Relaxed structures from a DFT study of these cases:
- C in place of one Al atom in the top plane of the Al-terminated γ-TiAl(110) surface; indices of the four-atom cell
- C in place of one Al atom 2.7 Å below the Al-terminated γ-TiAl(110) surface; indices of the four-atom cell
- C in place of one Al atom 5.5 Å below the Al-terminated γ-TiAl(110) surface; indices of the four-atom cell

They can include metastable forms, forms that only their symmetry keeps from distorting, and reference structures, such as a clean host or a free molecule. Many lattices were held, and may come from another functional. Learned potentials proposed many of the starting structures, and made any amorphous part.

A slab (29 Al, 1 C and 24 Ti atoms), relaxed in rev-vdW-DF2 with the first 18 atoms held:
54
Lattice="8.5959 0 0 -2.7507 7.9604 0 0 0 24.7" pbc="T T F"
Al 4.298 0 5.5
Al -0.459 1.327 5.5
Al 3.381 2.654 5.5
Al -1.375 3.98 5.5
Al 2.464 5.307 5.5
Al -2.292 6.634 5.5
Ti 1.92 0.663 6.904
Ti 5.759 1.99 6.904
Ti 1.003 3.317 6.904
Ti 4.842 4.644 6.904
Ti 0.086 5.97 6.904
Ti 3.925 7.297 6.904
Al 4.298 0 8.307
Al -0.459 1.327 8.307
Al 3.381 2.654 8.307
Al -1.375 3.98 8.307
Al 2.464 5.307 8.307
Al -2.292 6.634 8.307
Ti 1.906 0.659 9.734
Ti 5.774 1.994 9.734
Ti 0.985 3.308 9.731
Ti 4.866 4.651 9.733
Ti 0.063 5.962 9.733
Ti 3.944 7.305 9.731
Al 4.296 0 11.115
Al -0.458 1.326 11.131
Al 3.383 2.652 11.116
Al -1.372 3.981 11.135
Al 2.464 5.306 11.073
Al 6.301 6.631 11.135
Ti 1.89 0.652 12.513
Ti 5.789 2 12.513
Ti 0.995 3.309 12.514
Ti 4.858 4.645 12.524
Ti 0.071 5.967 12.524
Ti 3.934 7.303 12.514
Al 2.465 5.305 13.739
Al 4.288 0.029 13.882
Al 3.393 2.621 13.883
Al -0.458 1.326 13.982
Al -1.377 3.993 13.992
Al 6.306 6.619 13.993
Ti 1.995 0.683 15.376
Ti 5.684 1.968 15.376
Ti 1.229 3.496 15.421
Ti 4.537 4.64 15.432
Ti 0.394 5.971 15.433
Ti 3.7 7.113 15.422
C 2.464 5.306 15.795
Al -0.459 1.325 16.647
Al -1.363 4.009 16.641
Al 6.293 6.601 16.643
Al 4.278 0.072 16.716
Al 3.401 2.579 16.714

A slab (29 Al, 1 C and 24 Ti atoms), relaxed in rev-vdW-DF2 with the first 18 atoms held:
54
Lattice="8.5959 0 0 -2.7507 7.9604 0 0 0 24.7" pbc="T T F"
Al 4.298 0 5.5
Al -0.459 1.327 5.5
Al 3.381 2.654 5.5
Al -1.375 3.98 5.5
Al 2.464 5.307 5.5
Al -2.292 6.634 5.5
Ti 1.92 0.663 6.904
Ti 5.759 1.99 6.904
Ti 1.003 3.317 6.904
Ti 4.842 4.644 6.904
Ti 0.086 5.97 6.904
Ti 3.925 7.297 6.904
Al 4.298 0 8.307
Al -0.459 1.327 8.307
Al 3.381 2.654 8.307
Al -1.375 3.98 8.307
Al 2.464 5.307 8.307
Al -2.292 6.634 8.307
Ti 1.92 0.661 9.732
Ti 5.757 1.99 9.71
Ti 1.004 3.319 9.73
Ti 4.836 4.642 9.711
Ti 0.102 5.977 9.735
Ti 3.915 7.294 9.742
Al 4.292 0.004 11.137
Al -0.451 1.328 11.115
Al 3.378 2.655 11.144
Al -1.376 3.98 11.107
Al 2.461 5.299 11.138
Al -2.29 6.638 11.115
Ti 1.915 0.659 12.505
Ti 5.768 1.974 12.501
Ti 0.978 3.316 12.508
Ti 4.835 4.66 12.499
Ti 0.055 5.959 12.51
Ti 3.938 7.303 12.526
Al 4.299 0.024 13.935
Al -0.439 1.323 13.935
Al -1.354 3.993 13.937
Al 2.472 5.284 13.938
Al -2.296 6.644 13.937
C 5.28 3.312 13.979
Ti 1.896 0.647 15.342
Ti 0.072 5.972 15.335
Ti 5.813 1.994 15.436
Ti 0.933 3.308 15.356
Ti 4.872 4.677 15.441
Ti 3.927 7.295 15.38
Al 3.354 2.65 16.507
Al 4.259 0.017 16.642
Al 2.433 5.27 16.64
Al -0.4 1.326 16.694
Al -1.332 4.009 16.722
Al -2.247 6.666 16.68

A slab (29 Al, 1 C and 24 Ti atoms), relaxed in rev-vdW-DF2 with the first 18 atoms held:
54
Lattice="8.5959 0 0 -2.7507 7.9604 0 0 0 24.7" pbc="T T F"
Al 4.298 0 5.5
Al -0.459 1.327 5.5
Al 3.381 2.654 5.5
Al -1.375 3.98 5.5
Al 2.464 5.307 5.5
Al -2.292 6.634 5.5
Ti 1.92 0.663 6.904
Ti 5.759 1.99 6.904
Ti 1.003 3.317 6.904
Ti 4.842 4.644 6.904
Ti 0.086 5.97 6.904
Ti 3.925 7.297 6.904
Al 4.298 0 8.307
Al -0.459 1.327 8.307
Al 3.381 2.654 8.307
Al -1.375 3.98 8.307
Al 2.464 5.307 8.307
Al -2.292 6.634 8.307
Ti 1.928 0.665 9.713
Ti 5.756 1.989 9.739
Ti 1.003 3.318 9.713
Ti 4.844 4.644 9.741
Ti 0.087 5.971 9.741
Ti 3.919 7.295 9.733
Al 4.304 0 11.13
Al -0.457 1.334 11.104
Al 3.384 2.653 11.124
Al 7.21 3.979 11.124
Al 2.467 5.317 11.125
Al 6.3 6.625 11.114
Ti 1.909 0.626 12.496
Ti 5.76 1.99 12.529
Ti 0.993 3.353 12.492
Ti 4.813 4.635 12.532
Ti 0.076 5.968 12.517
Ti 3.967 7.319 12.504
Al 2.453 5.337 13.926
Al 6.308 6.617 13.95
Al 1.556 7.943 13.921
Al 8.129 1.335 13.956
C 1.486 2.005 14.01
Al 3.411 2.658 14.008
Al 7.206 3.991 13.954
Ti 5.8 1.979 15.326
Ti 4.822 4.661 15.341
Ti 3.973 7.321 15.331
Ti 0.055 5.969 15.392
Ti 1.882 0.609 15.479
Ti 0.956 3.353 15.474
Al 2.482 5.38 16.629
Al 1.599 7.946 16.617
Al 8.116 1.338 16.748
Al 7.13 3.965 16.698
Al 6.247 6.594 16.707

A slab (29 Al, 1 C and 24 Ti atoms), relaxed in rev-vdW-DF2 with the first 18 atoms held:
54
Lattice="8.5959 0 0 -2.7507 7.9604 0 0 0 24.7" pbc="T T F"
Al 4.298 0 5.5
Al -0.459 1.327 5.5
Al 3.381 2.654 5.5
Al -1.375 3.98 5.5
Al 2.464 5.307 5.5
Al -2.292 6.634 5.5
Ti 1.92 0.663 6.904
Ti 5.759 1.99 6.904
Ti 1.003 3.317 6.904
Ti 4.842 4.644 6.904
Ti 0.086 5.97 6.904
Ti 3.925 7.297 6.904
Al 4.298 0 8.307
Al -0.459 1.327 8.307
Al 3.381 2.654 8.307
Al -1.375 3.98 8.307
Al 2.464 5.307 8.307
Al -2.292 6.634 8.307
Ti 1.929 0.662 9.737
Ti 5.74 1.953 9.713
Ti 0.998 3.322 9.741
Ti 4.799 4.655 9.71
Ti 0.065 5.963 9.739
Ti 3.944 7.306 9.746
Al 4.298 0.003 11.134
Al -0.427 1.337 11.134
C 5.33 3.326 11.146
Al -1.331 3.992 11.138
Al 2.464 5.307 11.135
Al -2.287 6.641 11.134
Ti 1.933 0.665 12.525
Ti 1.004 3.324 12.526
Ti 0.066 5.964 12.529
Ti 3.945 7.308 12.521
Ti 5.74 1.954 12.579
Ti 4.803 4.657 12.582
Al -0.444 1.334 13.953
Al 3.377 2.652 13.962
Al -1.367 3.983 13.97
Al 2.455 5.309 13.957
Al -2.284 6.636 13.957
Al 1.541 7.956 13.958
Ti 1.908 0.657 15.373
Ti 5.767 1.997 15.424
Ti 1.001 3.317 15.376
Ti 4.844 4.64 15.424
Ti 0.104 5.98 15.376
Ti 3.924 7.296 15.378
Al 4.293 0.002 16.696
Al -0.448 1.327 16.697
Al 3.366 2.644 16.697
Al -1.356 3.99 16.705
Al 2.459 5.306 16.698
Al -2.284 6.636 16.697
